Relaxed point defects in Ti2SnO6 (P-31m)

Each is one defect in a periodic cell, named by the atoms that it adds and removes. Nearby atoms may have rearranged, and its site needn't be the most stable one. Unless it was free, the lattice is the bulk crystal's, which may come from another functional.

Fe in place of one Sn atom (FeO48Sn7Ti16, charge -4, atomic moments summing to 3.9 μB), loosely relaxed in r2SCAN:
72
Lattice="-10.0247 0 0 -5.0123 8.6816 0 -2.5062 4.3408 -8.8974" pbc="T T T"
Ti -10.033 5.769 -8.872
Ti -4.974 5.789 -8.862
Ti -12.551 7.21 -8.867
Ti -7.533 10.156 -8.859
Ti -15.056 11.606 -8.852
Ti -9.997 11.574 -8.863
O -10.791 4.353 -7.851
O -13.387 5.841 -7.855
O -8.393 11.509 -7.854
O -5.811 4.337 -7.836
O -8.365 5.818 -7.847
O -10.874 7.205 -7.841
O -5.868 7.198 -7.837
O -13.323 8.684 -7.838
O -8.307 8.674 -7.835
O -5.858 10.147 -7.847
O -10.88 10.155 -7.846
O -13.384 11.533 -7.835
Fe -12.528 4.339 -6.674
Sn -7.516 4.34 -6.674
Sn -15.035 8.68 -6.674
Sn -10.023 8.681 -6.674
O -1.646 2.837 -5.494
O -6.668 2.861 -5.501
O -9.221 4.341 -5.512
O -4.241 4.325 -5.497
O -6.661 5.827 -5.513
O -11.652 5.851 -5.494
O -14.187 7.213 -5.502
O -9.165 7.206 -5.503
O -11.738 8.686 -5.513
O -6.722 8.676 -5.51
O -14.177 10.162 -5.511
O -9.171 10.155 -5.507
Ti -10.059 2.889 -4.486
Ti -5 2.91 -4.476
Ti -10.047 5.786 -4.484
Ti -4.989 5.754 -4.495
Ti -12.512 7.203 -4.489
Ti -7.494 10.151 -4.481
Ti -7.512 7.234 -4.409
Ti -12.532 10.125 -4.412
O -8.382 2.839 -3.392
O -3.371 2.839 -3.395
O -10.799 4.341 -3.398
O -5.789 4.339 -3.397
O -13.39 5.832 -3.403
O -8.369 5.832 -3.4
O -10.885 7.183 -3.395
O -5.876 7.175 -3.39
O -13.299 8.682 -3.387
O -8.289 8.672 -3.387
O -15.892 10.169 -3.395
O -10.892 10.164 -3.396
Sn -7.525 4.334 -2.226
Sn -2.507 4.343 -2.225
Sn -15.031 8.675 -2.226
Sn -10.014 8.685 -2.224
O -9.155 1.499 -1.056
O -4.145 1.499 -1.059
O -6.646 2.855 -1.054
O -1.647 2.85 -1.056
O -9.249 4.347 -1.063
O -4.24 4.338 -1.063
O -11.663 5.844 -1.061
O -6.654 5.836 -1.055
O -9.17 7.187 -1.051
O -11.75 8.68 -1.053
O -6.739 8.678 -1.053
O -14.173 7.187 -1.048
Ti -5.006 2.893 -0.038
Ti -10.027 5.787 -0.042

Fe in place of one Sn atom (FeO48Sn7Ti16, charge -3, atomic moments summing to 3 μB), loosely relaxed in r2SCAN:
72
Lattice="-10.0247 0 0 -5.0123 8.6816 0 -2.5062 4.3408 -8.8974" pbc="T T T"
Ti -10.04 5.76 -8.858
Ti -4.986 5.794 -8.871
Ti -12.549 7.212 -8.86
Ti -7.53 10.155 -8.863
Ti -15.045 11.6 -8.864
Ti -9.995 11.576 -8.86
O -10.785 4.327 -7.857
O -3.39 5.856 -7.867
O -5.808 4.344 -7.841
O -8.371 5.825 -7.845
O -10.878 7.2 -7.838
O -5.875 7.198 -7.844
O -13.316 8.685 -7.84
O -8.303 8.679 -7.842
O -15.883 10.154 -7.848
O -10.877 10.163 -7.846
O -13.382 11.532 -7.841
O -8.382 11.523 -7.85
Fe -12.529 4.34 -6.674
Sn -7.517 4.339 -6.674
Sn -15.035 8.68 -6.674
Sn -10.023 8.681 -6.674
O -11.643 2.823 -5.482
O -6.662 2.854 -5.503
O -9.225 4.334 -5.507
O -4.247 4.351 -5.491
O -11.663 5.837 -5.499
O -6.663 5.828 -5.507
O -9.167 7.198 -5.502
O -4.162 7.206 -5.501
O -11.741 8.681 -5.506
O -6.729 8.675 -5.508
O -14.17 10.162 -5.504
O -9.167 10.16 -5.51
Ti -10.047 2.884 -4.477
Ti -4.993 2.919 -4.49
Ti -10.049 5.784 -4.487
Ti -4.999 5.761 -4.484
Ti -12.515 7.204 -4.485
Ti -7.496 10.149 -4.488
Ti -7.516 7.231 -4.406
Ti -12.527 10.123 -4.409
O -8.368 2.841 -3.391
O -3.366 2.844 -3.401
O -10.8 4.337 -3.398
O -5.794 4.336 -3.398
O -13.391 5.833 -3.399
O -8.37 5.829 -3.398
O -10.883 7.187 -3.401
O -5.883 7.189 -3.386
O -13.305 8.685 -3.389
O -8.297 8.676 -3.394
O -10.882 10.168 -3.401
O -5.87 10.163 -3.393
Sn -7.521 4.336 -2.223
Sn -2.507 4.343 -2.229
Sn -15.031 8.675 -2.22
Sn -10.018 8.683 -2.227
O -4.159 1.497 -1.06
O -11.669 2.855 -1.057
O -9.242 4.344 -1.057
O -4.234 4.334 -1.061
O -11.656 5.83 -1.064
O -14.171 7.185 -1.051
O -9.169 7.191 -1.053
O -11.744 8.683 -1.053
O -6.738 8.682 -1.052
O -9.16 1.493 -1.049
O -6.657 2.852 -1.049
O -6.655 5.833 -1.049
Ti -5.011 2.895 -0.041
Ti -10.023 5.788 -0.045

Fe in place of one Sn atom (FeO48Sn7Ti16, charge -1, atomic moments summing to 4.9 μB), relaxed in r2SCAN:
72
Lattice="-10.0247 0 0 -5.0123 8.6816 0 -2.5062 4.3408 -8.8974" pbc="T T T"
Ti -10.036 5.771 -8.872
Ti -4.985 5.782 -8.87
Ti -12.536 7.218 -8.868
Ti -7.527 10.144 -8.87
Ti -15.05 11.595 -8.865
Ti -9.999 11.575 -8.864
O -10.824 4.338 -7.845
O -5.798 4.338 -7.84
O -8.379 5.827 -7.847
O -3.355 5.81 -7.848
O -10.881 7.192 -7.84
O -5.87 7.186 -7.845
O -13.312 8.676 -7.844
O -8.299 8.68 -7.845
O -10.882 10.17 -7.848
O -5.868 10.164 -7.843
O -13.392 11.528 -7.844
O -8.369 11.544 -7.845
Fe -12.529 4.339 -6.674
Sn -7.516 4.339 -6.675
Sn -15.035 8.68 -6.675
Sn -10.023 8.681 -6.675
O -11.678 2.869 -5.501
O -6.654 2.851 -5.5
O -9.234 4.341 -5.507
O -4.208 4.34 -5.503
O -11.676 5.816 -5.503
O -6.653 5.832 -5.503
O -14.177 7.197 -5.505
O -9.164 7.191 -5.5
O -11.745 8.681 -5.503
O -6.733 8.684 -5.504
O -14.175 10.174 -5.503
O -9.164 10.168 -5.508
Ti -10.047 2.896 -4.478
Ti -4.997 2.907 -4.477
Ti -10.045 5.786 -4.483
Ti -4.995 5.765 -4.483
Ti -12.517 7.216 -4.478
Ti -7.508 10.143 -4.48
Ti -7.511 7.231 -4.418
Ti -12.534 10.126 -4.423
O -8.375 2.85 -3.403
O -3.366 2.845 -3.399
O -10.802 4.341 -3.398
O -5.791 4.341 -3.406
O -13.388 5.833 -3.403
O -8.374 5.829 -3.403
O -10.885 7.189 -3.404
O -5.871 7.191 -3.401
O -13.313 8.682 -3.4
O -8.303 8.682 -3.403
O -15.895 10.172 -3.407
O -10.881 10.169 -3.403
Sn -12.529 4.34 -2.228
Sn -7.517 4.338 -2.227
Sn -15.034 8.679 -2.222
Sn -10.021 8.681 -2.222
O -9.16 1.493 -1.052
O -4.226 4.338 -1.051
O -6.737 8.678 -1.053
O -4.151 1.488 -1.048
O -1.643 2.847 -1.043
O -6.658 2.851 -1.047
O -9.236 4.337 -1.048
O -11.667 5.828 -1.049
O -6.654 5.831 -1.046
O -9.165 7.19 -1.047
O -4.15 7.187 -1.048
O -11.748 8.678 -1.045
Ti -5.004 2.892 -0.027
Ti -10.028 5.788 -0.033

Fe in place of one Sn atom (FeO48Sn7Ti16, charge +1, atomic moments summing to 2.9 μB), loosely relaxed in r2SCAN:
72
Lattice="-10.0247 0 0 -5.0123 8.6816 0 -2.5062 4.3408 -8.8974" pbc="T T T"
Ti -10.045 5.793 -8.883
Ti -5.014 5.77 -8.885
Ti -12.517 7.227 -8.872
Ti -7.519 7.236 -8.882
Ti -7.504 10.142 -8.881
Ti -15.054 11.574 -8.866
Ti -10.012 11.595 -8.868
O -10.932 4.338 -7.778
O -5.79 4.337 -7.826
O -13.314 5.706 -7.776
O -8.389 5.826 -7.847
O -10.881 7.183 -7.827
O -5.861 7.176 -7.841
O -13.305 8.666 -7.841
O -8.294 8.69 -7.84
O -15.895 10.171 -7.828
O -10.871 10.18 -7.846
O -13.399 11.529 -7.841
O -8.314 11.641 -7.776
Fe -12.525 4.341 -6.671
Sn -7.517 4.339 -6.675
Sn -15.034 8.681 -6.675
Sn -10.023 8.68 -6.675
O -1.721 2.976 -5.575
O -4.103 4.34 -5.57
O -11.735 5.715 -5.575
O -6.645 2.853 -5.501
O -9.242 4.342 -5.521
O -6.647 5.831 -5.508
O -9.175 7.18 -5.501
O -4.151 7.19 -5.519
O -11.751 8.669 -5.508
O -6.74 8.694 -5.508
O -14.185 10.185 -5.507
O -9.164 10.176 -5.52
Ti -10.015 2.908 -4.461
Ti -4.989 2.887 -4.467
Ti -10.025 5.766 -4.475
Ti -4.99 5.784 -4.484
Ti -12.541 7.217 -4.466
Ti -7.511 7.232 -4.453
Ti -12.524 10.122 -4.466
Ti -7.529 10.134 -4.473
O -8.389 2.86 -3.415
O -3.363 2.853 -3.404
O -10.813 4.339 -3.404
O -5.774 4.342 -3.429
O -8.386 5.824 -3.411
O -3.362 5.823 -3.414
O -10.899 7.172 -3.428
O -5.864 7.183 -3.417
O -13.313 8.668 -3.417
O -8.306 8.696 -3.417
O -10.878 10.173 -3.411
O -5.883 10.189 -3.436
Sn -12.526 4.337 -2.218
Sn -7.505 4.346 -2.224
Sn -10.033 8.673 -2.224
Sn -5.013 8.682 -2.23
O -9.163 1.485 -1.048
O -4.138 1.478 -1.036
O -11.656 2.831 -1.015
O -6.661 2.846 -1.039
O -9.233 4.324 -1.035
O -4.226 4.351 -1.034
O -11.675 5.836 -1.034
O -6.64 5.847 -1.022
O -14.177 7.196 -1.038
O -9.153 7.195 -1.039
O -11.765 8.677 -1.021
O -6.728 8.681 -1.048
Ti -10.024 5.79 -0.001

Fe in place of one Sn atom (FeO48Sn7Ti16, charge +3, atomic moments summing to 2.8 μB), loosely relaxed in r2SCAN:
72
Lattice="-10.0247 0 0 -5.0123 8.6816 0 -2.5062 4.3408 -8.8974" pbc="T T T"
Ti -7.573 7.21 -8.86
Ti -12.595 10.137 -8.867
Ti -10.073 5.779 -8.829
Ti -15.084 11.594 -8.815
O -5.815 4.333 -7.85
O -5.867 7.165 -7.852
O -13.316 8.661 -7.852
O -8.297 8.687 -7.858
O -10.878 10.185 -7.865
O -8.396 5.824 -7.833
O -10.895 7.199 -7.835
O -5.888 10.156 -7.834
O -13.409 11.523 -7.827
O -10.92 4.347 -7.747
O -13.294 5.695 -7.747
O -8.306 11.648 -7.728
Sn -7.512 4.338 -6.671
Sn -10.017 8.691 -6.688
Sn -5.02 8.676 -6.675
Fe -12.445 4.339 -6.51
O -11.735 3.032 -5.567
O -4.045 4.357 -5.557
O -11.731 5.688 -5.573
O -14.146 7.168 -5.564
O -9.123 10.213 -5.575
O -6.632 2.853 -5.516
O -9.222 4.341 -5.501
O -6.633 5.837 -5.518
O -9.17 7.186 -5.501
O -11.743 8.667 -5.516
O -6.739 8.699 -5.504
O -14.184 10.186 -5.505
Ti -4.979 2.895 -4.482
Ti -4.98 5.794 -4.469
Ti -7.491 7.216 -4.502
Ti -12.5 10.122 -4.523
Ti -9.953 2.897 -4.411
Ti -9.968 5.774 -4.444
Ti -12.546 7.246 -4.429
Ti -7.541 10.079 -4.399
O -8.371 2.849 -3.395
O -3.341 2.859 -3.423
O -10.81 4.34 -3.419
O -5.758 4.346 -3.445
O -13.372 5.829 -3.411
O -8.369 5.826 -3.408
O -10.9 7.171 -3.428
O -5.844 7.189 -3.43
O -13.305 8.67 -3.419
O -8.314 8.699 -3.404
O -15.903 10.189 -3.419
O -10.856 10.183 -3.443
Sn -12.507 4.339 -2.223
Sn -7.474 4.339 -2.227
Sn -15.035 8.686 -2.241
Sn -10.097 8.678 -2.231
O -4.155 1.47 -1.064
O -9.244 4.346 -1.068
O -4.229 4.324 -1.065
O -6.648 5.846 -1.051
O -9.182 7.201 -1.068
O -9.213 1.474 -1.011
O -6.674 2.821 -1.039
O -1.643 2.821 -1.035
O -11.698 5.851 -1.025
O -4.208 7.214 -0.993
O -11.802 8.672 -1.009
O -6.655 8.672 -0.952
Ti -9.989 2.96 -0.068
Ti -4.974 5.717 -0.084
Ti -2.592 1.446 -0.031
Ti -7.619 7.232 -0.046
